Relaxed structures: Pnma LaAsTe(001) on Cmce Ba5Sb4(001)

5 cells of LaAsTe(001) on 2 of Ba5Sb4(001), with [1-10] along [010]; the film is strained by +2.4% and −4.5% in the plane and +0.7% along its normal. The learned potential PET-MAD placed the film on the substrate, for up to three pairs of terminations. DFT then relaxed up to 6 Å on each side of the interface, with the rest of the substrate held and the rest of the film rigid, and the same atoms of each slab alone.

The strained slab of Pnma LaAsTe(001) alone (50 As, 50 La and 50 Te atoms), relaxed in r2SCAN+rVV10:
150
Lattice="9.0642 0 0 0 17.8123 0 0 0 38.4" pbc="T T F"
Te 0.812 0.487 7.061
Te 2.625 4.05 7.061
Te 4.438 7.612 7.061
Te 6.25 11.175 7.061
Te 8.063 14.737 7.061
La 8.73 3.3 7.523
La 1.479 6.863 7.522
La 3.291 10.425 7.522
La 5.104 13.988 7.522
La 6.917 17.55 7.522
As 4.143 1.101 8.209
As 5.955 4.664 8.209
As 7.768 8.227 8.209
As 0.517 11.789 8.209
As 2.33 15.351 8.209
As 6.223 2.298 9.217
As 8.036 5.86 9.217
As 0.785 9.423 9.217
As 2.598 12.985 9.217
As 4.411 16.548 9.217
La 1.817 0.013 10.282
La 3.629 3.575 10.282
La 5.442 7.138 10.282
La 7.255 10.7 10.282
La 0.004 14.262 10.282
Te 0.497 2.888 10.484
Te 2.31 6.45 10.484
Te 4.122 10.013 10.484
Te 5.935 13.575 10.484
Te 7.748 17.138 10.484
Te 3.998 1.165 12.411
La 7.186 1.826 12.383
Te 5.811 4.727 12.411
La 8.999 5.389 12.383
Te 7.623 8.29 12.411
La 1.747 8.951 12.383
Te 0.372 11.852 12.411
La 3.56 12.514 12.383
Te 2.185 15.415 12.411
La 5.373 16.076 12.383
As 0.75 0.582 13.556
As 2.563 4.144 13.556
As 4.376 7.707 13.556
As 6.189 11.269 13.556
As 8.002 14.831 13.556
As 0.435 2.893 14.415
As 2.248 6.455 14.415
As 4.06 10.018 14.415
As 5.873 13.58 14.415
As 7.686 17.143 14.415
La 3.053 1.65 15.595
Te 6.238 2.31 15.564
La 4.866 5.212 15.595
Te 8.051 5.872 15.564
La 6.679 8.775 15.595
Te 0.8 9.435 15.564
La 8.492 12.337 15.595
Te 2.612 12.997 15.564
La 1.24 15.9 15.595
Te 4.425 16.56 15.564
Te 0.799 0.531 17.628
La 8.491 3.43 17.595
Te 2.612 4.093 17.628
La 1.239 6.992 17.595
Te 4.425 7.656 17.628
La 3.052 10.555 17.595
Te 6.238 11.218 17.628
La 4.865 14.117 17.595
Te 8.051 14.781 17.628
La 6.678 17.68 17.595
As 4.059 1.111 18.778
As 5.872 4.674 18.778
As 7.685 8.236 18.778
As 0.434 11.799 18.778
As 2.246 15.361 18.778
As 6.183 2.36 19.636
As 7.996 5.923 19.636
As 0.745 9.485 19.636
As 2.558 13.048 19.636
As 4.37 16.61 19.636
La 1.746 0.046 20.81
Te 0.37 2.947 20.779
La 3.558 3.608 20.81
Te 2.183 6.509 20.779
La 5.371 7.171 20.81
Te 3.996 10.072 20.779
La 7.184 10.733 20.81
Te 5.809 13.634 20.779
La 8.997 14.296 20.81
Te 7.622 17.197 20.779
Te 3.998 1.165 22.845
La 7.186 1.826 22.816
Te 5.811 4.727 22.845
La 8.999 5.389 22.816
Te 7.623 8.29 22.845
La 1.747 8.951 22.816
Te 0.372 11.852 22.845
La 3.56 12.514 22.816
Te 2.185 15.415 22.845
La 5.373 16.076 22.816
As 0.75 0.582 23.989
As 2.563 4.144 23.989
As 4.376 7.707 23.989
As 6.189 11.269 23.989
As 8.002 14.831 23.989
As 0.435 2.893 24.848
As 2.248 6.455 24.848
As 4.06 10.018 24.848
As 5.873 13.58 24.848
As 7.686 17.143 24.848
La 3.053 1.65 26.028
Te 6.238 2.31 25.997
La 4.866 5.212 26.028
Te 8.051 5.872 25.997
La 6.679 8.775 26.028
Te 0.8 9.435 25.997
La 8.492 12.337 26.028
Te 2.612 12.997 25.997
La 1.24 15.9 26.028
Te 4.425 16.56 25.997
Te 0.669 0.595 27.886
Te 2.482 4.157 27.886
Te 4.295 7.72 27.886
Te 6.108 11.282 27.886
Te 7.921 14.845 27.886
La 8.424 3.467 28.146
La 1.173 7.029 28.146
La 2.985 10.592 28.146
La 4.798 14.154 28.146
La 6.611 17.717 28.146
As 4.05 1.157 29.226
As 5.863 4.719 29.226
As 7.676 8.281 29.226
As 0.424 11.844 29.226
As 2.237 15.406 29.226
As 6.082 2.38 30.202
As 7.894 5.942 30.202
As 0.643 9.505 30.202
As 2.456 13.067 30.202
As 4.269 16.63 30.202
La 1.524 0.174 30.827
La 3.337 3.736 30.827
La 5.149 7.299 30.827
La 6.962 10.861 30.827
La 8.775 14.424 30.827
Te 0.421 2.965 31.427
Te 2.234 6.527 31.427
Te 4.047 10.089 31.427
Te 5.86 13.652 31.427
Te 7.673 17.214 31.427
